Relaxed surfaces of Cu2ZnGeTe2S2 (P1)

Miller indices refer to the conventional cell with roughly a = 5.6 Å, b = 5.6 Å, c = 6.9 Å, alpha = 114.6°, beta = 114.6°, gamma = 90.0°. A slab's termination, or an adsorbate's site, needn't be the most stable one. Unless it was free, the lattice is the bulk crystal's, which may come from another functional.

A (100) slab (6 Cu, 3 Ge, 6 S, 6 Te and 3 Zn atoms), relaxed in r2SCAN+rVV10 with the first 10 atoms held:
24
Lattice="5.6364 0 0 2.7174 6.2661 0 0 0 28.5587" pbc="T T F"
Cu 3.515 0.376 11.371
Te 4.822 4.623 12.159
Zn 6.536 2.761 12.857
Te 4.842 0.9 13.525
Ge 3.419 5.176 14.274
S 2.053 3.398 14.787
Cu 3.146 1.49 15.362
S 4.813 5.842 15.973
Cu 6.236 4.103 16.4
Te 4.826 2.084 17.187
Te 1.997 0.893 7.096
Te 4.788 3.377 8.324
Zn 6.112 5.553 8.465
Ge 0.689 1.498 9.182
S 7.793 5.944 9.902
Cu 3.236 3.952 10.259
S 2.08 2.116 10.936
Zn 0.912 0.226 17.874
Te 7.561 4.633 18.591
Ge 3.463 2.646 19.32
S 2.122 0.812 19.848
Cu 5.622 4.966 20.151
Cu 6.156 1.999 20.65
S 4.546 3.3 21.186

A (01-1) slab (6 Cu, 3 Ge, 6 S, 6 Te and 3 Zn atoms), relaxed in r2SCAN+rVV10 with the first 10 atoms held:
24
Lattice="5.6335 0 0 -2.8106 6.2193 0 0 0 28.9043" pbc="T T F"
Cu 1.897 2.167 11.636
Te 3.585 0.294 12.199
Zn -0.66 4.549 13.129
S 0.776 2.752 13.537
Ge 5.151 0.935 14.173
S -2.076 5.321 14.832
Cu 2.15 3.573 15.15
Te 3.513 1.622 16.069
Cu -0.91 5.922 16.705
Te 0.777 4.049 17.268
Te 3.754 2.693 7.039
S 0.738 5.199 8.425
Zn 2.491 1.008 8.484
Ge -0.511 3.415 9.036
S 0.688 1.563 9.811
Cu 2.105 5.998 10.022
Te 3.516 4.083 11.002
Zn -0.66 2.079 18.173
S 0.791 0.278 18.623
Ge 2.297 4.715 19.262
S 3.467 2.784 19.891
Cu 2.469 0.725 19.992
Cu -0.608 3.916 20.816
Te 1.118 5.478 21.46

A (10-1) slab (12 Cu, 6 Ge, 12 S, 12 Te and 6 Zn atoms), relaxed in r2SCAN+rVV10 with the first 20 atoms held:
48
Lattice="6.8249 0 0 2.3308 10.3383 0 0 0 29.363" pbc="T T F"
S 2.39 1.767 11.771
S 6.968 6.936 11.771
Cu 3.384 3.784 12.164
Cu 7.962 8.953 12.164
Te 5.786 3.382 13.026
Te 3.539 8.551 13.026
Cu 2.207 0.496 13.646
Cu 6.785 5.666 13.646
Te 2.299 4.85 14.256
Te 6.877 10.019 14.256
Ge 5.847 1.777 15.071
Ge 3.6 6.946 15.071
S 1.194 1.2 15.547
S 5.771 6.37 15.547
Zn 2.48 3.06 16.168
Zn 7.058 8.23 16.168
S 4.71 2.772 16.805
S 2.463 7.941 16.805
Cu 5.704 4.789 17.199
Cu 3.457 9.958 17.199
Te 1.632 7.119 7.718
Te 3.6 2.239 7.843
Cu 6.399 8.249 8.187
Te 6.889 3.777 9.056
Cu 8.647 9.191 9.091
Te 4.424 9.152 9.223
Cu 4.442 4.085 9.299
Ge 3.504 0.892 9.948
Ge 8.106 5.856 10.003
S 5.629 0.251 10.618
S 3.448 5.444 10.656
Zn 7.017 2.123 11.046
Zn 4.789 7.306 11.075
Te 1.287 4.404 18.042
Te 5.865 9.609 18.044
Cu 2.225 6.696 18.728
Cu 4.492 1.578 18.756
Te 6.859 0.721 19.288
Te 4.606 5.916 19.258
Ge 1.438 2.782 20.062
Ge 5.849 8.056 20.118
S 8.053 7.552 20.609
S 3.509 2.197 20.716
Zn 5.039 3.871 20.724
Zn 2.917 9.138 20.867
Cu 7.71 5.592 21.37
S 7.057 3.612 21.833
S 4.825 8.746 21.933

A (010) slab (6 Cu, 3 Ge, 6 S, 6 Te and 3 Zn atoms), relaxed in r2SCAN+rVV10 with the first 8 atoms held:
24
Lattice="5.6335 0 0 -2.8071 6.3085 0 0 0 28.3742" pbc="T T F"
Te -2.045 4.79 12.128
Ge 2.328 0.449 12.788
Te 0.69 2.381 13.364
Zn 2.154 4.368 14.259
S 0.738 6.195 14.652
Cu 4.711 1.75 15.285
S 3.59 3.625 15.946
Cu -0.669 5.41 16.247
Te 4.068 1.921 7.246
Te -2.425 6.129 8.133
Ge -0.943 3.875 8.845
Zn 2.168 1.474 9.092
S 1.07 3.477 9.734
Cu 1.956 5.527 10.288
S 3.575 1.006 10.944
Cu -0.601 2.845 11.174
Te 0.723 1.064 17.085
Ge 2.269 3.047 17.758
Te 0.665 4.974 18.441
Zn 5.093 0.593 19.36
S 3.589 2.491 19.555
Cu -1.355 4.587 20.049
Cu 2.092 1.261 20.473
S -2.213 6.253 21.195

A (-111) slab (8 Cu, 4 Ge, 8 S, 8 Te and 4 Zn atoms), relaxed in r2SCAN+rVV10 with the first 16 atoms held:
32
Lattice="6.9048 0 0 0.0897 7.971 0 0 0 24.9487" pbc="T T F"
S 5.287 1.868 10.357
S 1.78 3.896 10.386
Te 5.245 5.946 10.39
Te 1.932 7.905 10.401
Cu 0.552 2.079 11.037
Zn 4.025 3.713 11.038
Ge 0.772 5.753 11.285
Cu 4.215 0.137 11.365
Te 0.63 1.936 13.617
Te 4.223 3.895 13.628
S 0.762 5.83 13.584
S 4.16 7.857 13.613
Cu 2.931 6.04 14.263
Zn 6.405 7.675 14.265
Ge 3.062 1.744 14.512
Cu 6.595 4.098 14.592
Te 2.924 2.011 7.041
Te 6.492 3.943 7.036
S 6.359 7.91 7.224
S 2.974 5.908 7.298
Cu 5.133 6.016 7.778
Zn 1.738 7.763 7.751
Ge 5.323 1.823 8.021
Cu 1.931 4.141 8.104
S 2.993 1.882 16.816
S 6.392 3.915 16.851
Te 3.154 5.858 16.924
Te 6.434 7.816 16.919
Cu 5.196 2.078 17.016
Zn 1.716 3.792 16.966
Cu 1.883 0.029 17.131
Ge 5.509 5.641 18.253

A (1-11) slab (8 Cu, 4 Ge, 8 S, 8 Te and 4 Zn atoms), relaxed in r2SCAN+rVV10 with the first 16 atoms held:
32
Lattice="6.8299 0 0 0.0859 7.971 0 0 0 25.0818" pbc="T T F"
Cu 1.83 2.139 10.392
Zn 5.305 7.759 10.395
Ge 1.693 5.817 10.642
Cu 5.033 4.188 10.72
Te 6.246 2.023 11.313
S 2.859 3.959 11.321
S 6.348 5.917 11.385
Te 2.924 7.969 11.427
Zn 2.977 3.8 13.658
Cu 6.417 6.151 13.655
Ge 6.195 1.859 13.905
Cu 2.704 0.229 13.982
S 0.531 0 14.583
S 4.02 1.958 14.647
Te 4.003 6.035 14.575
Te 0.596 4.01 14.69
Ge 3.945 1.585 6.843
Cu 0.464 0.144 7.946
Zn 0.752 3.556 7.861
Cu 4.235 5.988 7.884
Te 1.755 5.895 8.007
S 1.947 1.724 8.143
Te 5.1 3.699 8.076
S 5.228 7.903 8.073
Cu 4.058 2.337 16.942
Zn 0.526 0.069 16.958
Cu 0.312 4.53 17.243
Ge 3.898 6.051 17.185
Te 1.627 2.383 17.471
S 1.72 6.2 17.832
S 4.998 4.239 17.863
Te 4.998 0.216 18.107
